Relaxed surfaces of HfTi2Nb4Mo (R3m)

Miller indices refer to the conventional cell with roughly a = 4.6 Å, c = 23.0 Å. A slab's termination, or an adsorbate's site, needn't be the most stable one. Unless it was free, the lattice is the bulk crystal's, which may come from another functional.

A (11-20) slab (10 Hf, 10 Mo, 40 Nb and 20 Ti atoms), relaxed in r2SCAN:
80
Lattice="8.047 0 0 -2.6823 15.2961 0 0 0 24.2919" pbc="T T F"
Nb 1.299 1.16 7.545
Hf -1.323 7.595 7.529
Nb 3.982 8.808 7.545
Hf 1.359 15.243 7.529
Nb 6.733 1.703 7.582
Ti 3.974 3.023 7.642
Nb 1.323 3.962 7.552
Ti 6.721 4.614 7.585
Nb 1.369 9.351 7.582
Ti -1.39 10.671 7.642
Nb 4.006 11.61 7.552
Ti 1.356 12.262 7.585
Nb 3.994 5.933 7.657
Mo 1.365 6.593 7.69
Nb -1.371 13.581 7.657
Mo 4.047 14.241 7.69
Nb 5.376 1.075 9.783
Nb 2.682 1.886 9.777
Ti 0.006 2.927 9.768
Nb 5.365 3.887 9.791
Ti 2.705 4.714 9.79
Nb -0.006 5.8 9.822
Mo 5.359 6.663 9.784
Nb 0.012 8.723 9.783
Nb 5.364 9.534 9.777
Ti 2.688 10.575 9.768
Nb 0.001 11.535 9.791
Ti 5.387 12.362 9.79
Nb 2.676 13.448 9.822
Mo -0.006 14.311 9.784
Hf 0.015 0.001 9.87
Hf 2.697 7.649 9.87
Nb 1.369 1.218 12.146
Nb 6.701 1.795 12.146
Ti 4.002 2.957 12.146
Nb 1.35 3.976 12.146
Ti 6.703 4.627 12.146
Nb 4.04 5.84 12.146
Mo 1.348 6.609 12.146
Hf 6.699 7.609 12.146
Nb 4.052 8.867 12.146
Nb 1.336 9.443 12.146
Ti -1.362 10.605 12.146
Nb 4.033 11.624 12.146
Ti 1.338 12.276 12.146
Nb -1.325 13.488 12.146
Mo 4.03 14.257 12.146
Hf 1.334 15.257 12.146
Hf 0.015 0.001 14.422
Hf 2.697 7.649 14.422
Nb 5.376 1.075 14.509
Nb 2.682 1.886 14.515
Ti 0.006 2.927 14.524
Nb 5.365 3.887 14.501
Ti 2.705 4.714 14.502
Nb -0.006 5.8 14.47
Mo 5.359 6.663 14.508
Nb 0.012 8.723 14.509
Nb 5.364 9.534 14.515
Ti 2.688 10.575 14.524
Nb 0.001 11.535 14.501
Ti 5.387 12.362 14.502
Nb 2.676 13.448 14.47
Mo -0.006 14.311 14.508
Ti 3.974 3.023 16.65
Nb 3.994 5.933 16.635
Mo 1.365 6.593 16.602
Ti -1.39 10.671 16.65
Nb -1.371 13.581 16.635
Mo 4.047 14.241 16.602
Nb 1.299 1.16 16.747
Nb 6.733 1.703 16.71
Nb 1.323 3.962 16.74
Ti 6.721 4.614 16.707
Nb 3.982 8.808 16.747
Nb 1.369 9.351 16.71
Nb 4.006 11.61 16.74
Ti 1.356 12.262 16.707
Hf -1.323 7.595 16.763
Hf 1.359 15.243 16.763

A (01-18) slab (10 Hf, 10 Mo, 40 Nb and 20 Ti atoms), relaxed in r2SCAN with the first 16 atoms held:
80
Lattice="4.6459 0 0 0 26.3523 0 0 0 24.6048" pbc="T T F"
Hf 0 0.052 12.247
Nb 0 3.314 12.203
Ti 2.323 8.233 12.171
Mo 2.323 11.564 12.224
Hf 0 13.228 12.247
Nb 0 16.49 12.203
Ti 2.323 21.409 12.171
Mo 2.323 24.741 12.224
Ti 2.323 5.059 12.34
Ti 2.323 18.235 12.34
Nb 2.323 1.832 12.434
Nb 0 6.721 12.361
Nb 0 10.014 12.36
Nb 2.323 15.008 12.434
Nb 0 19.898 12.361
Nb 0 23.19 12.36
Ti 2.323 1.67 7.56
Hf 0 6.61 7.558
Ti 2.323 14.846 7.56
Hf 0 19.786 7.558
Nb 0 9.891 7.676
Nb 0 23.067 7.676
Nb 0 0.184 7.795
Nb 0 3.479 7.846
Mo 2.323 4.954 7.756
Nb 2.323 8.466 7.799
Ti 2.323 11.62 7.799
Nb 0 13.361 7.795
Nb 0 16.655 7.846
Mo 2.323 18.13 7.756
Nb 2.323 21.642 7.799
Ti 2.323 24.796 7.799
Nb 2.323 6.627 9.833
Ti 0 11.539 9.801
Nb 2.323 19.804 9.833
Ti 0 24.715 9.801
Mo 0 1.675 9.897
Mo 0 14.851 9.897
Nb 2.323 0.104 9.989
Hf 2.323 3.338 9.951
Ti 0 8.337 9.967
Nb 2.323 10.022 10.032
Nb 2.323 13.28 9.989
Hf 2.323 16.514 9.951
Ti 0 21.514 9.967
Nb 2.323 23.198 10.032
Nb 0 5.118 10.064
Nb 0 18.295 10.064
Nb 2.323 0.059 14.618
Ti 0 4.993 14.552
Mo 0 8.255 14.577
Hf 2.323 9.944 14.57
Nb 2.323 13.235 14.618
Ti 0 18.169 14.552
Mo 0 21.431 14.577
Hf 2.323 23.12 14.57
Ti 0 1.775 14.725
Nb 2.323 3.4 14.659
Nb 2.323 6.713 14.703
Ti 0 14.951 14.725
Nb 2.323 16.576 14.659
Nb 2.323 19.889 14.703
Nb 0 11.683 14.753
Nb 0 24.859 14.753
Mo 2.323 4.937 16.705
Mo 2.323 18.113 16.705
Ti 2.323 1.721 16.817
Nb 0 3.506 16.843
Nb 0 9.822 16.771
Ti 2.323 14.897 16.817
Nb 0 16.682 16.843
Nb 0 22.998 16.771
Nb 0 0.073 16.862
Ti 2.323 11.655 16.938
Nb 0 13.249 16.862
Ti 2.323 24.831 16.938
Hf 0 6.633 16.965
Nb 2.323 8.388 16.963
Hf 0 19.809 16.965
Nb 2.323 21.564 16.963

A (0001) slab (2 Hf, 2 Mo, 8 Nb and 4 Ti atoms, net moment 1.3 μB), relaxed in r2SCAN with the first 6 atoms held:
16
Lattice="4.6459 0 0 -2.323 4.0235 0 0 0 29.1107" pbc="T T F"
Nb 0 2.682 12.189
Mo 0 0 12.978
Hf 2.323 1.341 13.963
Nb 0 2.682 15.148
Nb 0 0 15.82
Ti 2.323 1.341 16.945
Nb 0 0 7.618
Nb 2.323 1.341 8.374
Ti 0 2.682 9.25
Nb 0 0 10.258
Ti 2.323 1.341 11.046
Nb 0 2.682 17.902
Ti 0 0 18.712
Nb 2.323 1.341 19.846
Mo 0 2.682 20.471
Hf 0 0 21.522

A (10-17) slab (10 Hf, 10 Mo, 40 Nb and 20 Ti atoms), relaxed in r2SCAN with the first 28 atoms held:
80
Lattice="4.6459 0 0 0 24.2182 0 0 0 27.2576" pbc="T T F"
Nb 2.323 4.058 11.5
Nb 0 16.167 11.5
Nb 0 9.046 11.747
Nb 2.323 21.155 11.747
Nb 0 1.812 12.134
Nb 2.323 13.921 12.134
Mo 2.323 6.636 12.582
Mo 0 18.745 12.582
Nb 0 11.551 12.92
Nb 2.323 23.66 12.92
Ti 0 4.347 13.268
Ti 2.323 16.457 13.268
Hf 2.323 9.337 13.513
Hf 0 21.447 13.513
Ti 2.323 2.231 13.743
Ti 0 14.34 13.743
Nb 0 7.177 14.041
Nb 2.323 19.287 14.041
Nb 0 0.057 14.289
Nb 2.323 12.166 14.289
Nb 2.323 4.931 14.675
Nb 0 17.04 14.675
Mo 0 9.756 15.124
Mo 2.323 21.865 15.124
Nb 0 2.561 15.461
Nb 2.323 14.67 15.461
Ti 2.323 7.467 15.81
Ti 0 19.576 15.81
Mo 2.323 0.292 7.822
Mo 0 12.401 7.822
Nb 0 5.146 8.017
Nb 2.323 17.255 8.017
Ti 2.323 10.394 8.256
Ti 0 22.503 8.256
Hf 2.323 3.09 8.379
Hf 0 15.199 8.379
Ti 0 8.048 8.732
Ti 2.323 20.157 8.732
Nb 0 0.954 9.006
Nb 2.323 13.063 9.006
Nb 2.323 5.879 9.207
Nb 0 17.988 9.207
Nb 0 10.801 9.631
Nb 2.323 22.91 9.631
Mo 0 3.557 10.013
Mo 2.323 15.666 10.013
Nb 2.323 8.494 10.288
Nb 0 20.603 10.288
Ti 2.323 1.289 10.605
Ti 0 13.398 10.605
Hf 0 6.242 10.952
Hf 2.323 18.351 10.952
Ti 2.323 11.232 11.23
Ti 0 23.341 11.23
Hf 2.323 0.343 16.011
Hf 0 12.452 16.011
Ti 0 5.361 16.391
Ti 2.323 17.47 16.391
Nb 2.323 10.282 16.625
Nb 0 22.391 16.625
Nb 2.323 3.131 16.936
Nb 0 15.24 16.936
Nb 0 8.019 17.217
Nb 2.323 20.128 17.217
Mo 0 0.814 17.607
Mo 2.323 12.923 17.607
Nb 2.323 5.73 18.042
Nb 0 17.84 18.042
Ti 0 10.581 18.319
Ti 2.323 22.691 18.319
Hf 0 3.538 18.628
Hf 2.323 15.647 18.628
Ti 2.323 8.544 18.749
Ti 0 20.653 18.749
Nb 2.323 1.205 18.942
Nb 0 13.315 18.942
Nb 0 6.474 19.264
Nb 2.323 18.583 19.264
Nb 2.323 11.391 19.544
Nb 0 23.5 19.544

A (01-15) slab (8 Hf, 8 Mo, 32 Nb and 16 Ti atoms), relaxed in r2SCAN with the first 24 atoms held:
64
Lattice="4.6459 0 0 0 20.3431 0 0 0 26.5686" pbc="T T F"
Nb 2.323 0.488 11.153
Nb 0 10.66 11.153
Nb 2.323 9.27 11.718
Nb 0 19.441 11.718
Hf 0 7.494 11.945
Hf 2.323 17.666 11.945
Mo 2.323 5.87 12.305
Mo 0 16.042 12.305
Nb 0 4.392 12.793
Nb 2.323 14.564 12.793
Ti 2.323 2.615 13.018
Ti 0 12.786 13.018
Nb 0 1.188 13.551
Nb 2.323 11.359 13.551
Ti 0 9.737 13.911
Ti 2.323 19.908 13.911
Nb 2.323 8.007 14.178
Nb 0 18.179 14.178
Nb 0 6.617 14.744
Nb 2.323 16.789 14.744
Hf 2.323 4.842 14.971
Hf 0 15.013 14.971
Mo 0 3.217 15.33
Mo 2.323 13.389 15.33
Nb 0 6.771 7.747
Nb 2.323 16.943 7.747
Ti 2.323 4.849 8.043
Ti 0 15.021 8.043
Nb 0 3.181 8.296
Nb 2.323 13.353 8.296
Nb 2.323 1.802 8.74
Nb 0 11.974 8.74
Hf 2.323 10.106 8.874
Hf 0 20.278 8.874
Mo 0 8.518 9.414
Mo 2.323 18.69 9.414
Nb 2.323 7.047 9.702
Nb 0 17.219 9.702
Ti 0 5.308 9.959
Ti 2.323 15.479 9.959
Nb 2.323 3.837 10.532
Nb 0 14.009 10.532
Ti 0 2.187 10.87
Ti 2.323 12.359 10.87
Nb 2.323 1.762 15.835
Nb 0 11.934 15.835
Ti 0 0.043 16.059
Ti 2.323 10.214 16.059
Nb 0 8.652 16.588
Nb 2.323 18.823 16.588
Ti 2.323 7.033 17.026
Ti 0 17.205 17.026
Nb 0 5.294 17.128
Nb 2.323 15.465 17.128
Nb 2.323 3.986 17.739
Nb 0 14.157 17.739
Hf 0 2.233 18.034
Hf 2.323 12.405 18.034
Mo 2.323 0.546 18.178
Mo 0 10.717 18.178
Nb 2.323 9.35 18.591
Nb 0 19.522 18.591
Ti 0 7.532 18.932
Ti 2.323 17.704 18.932
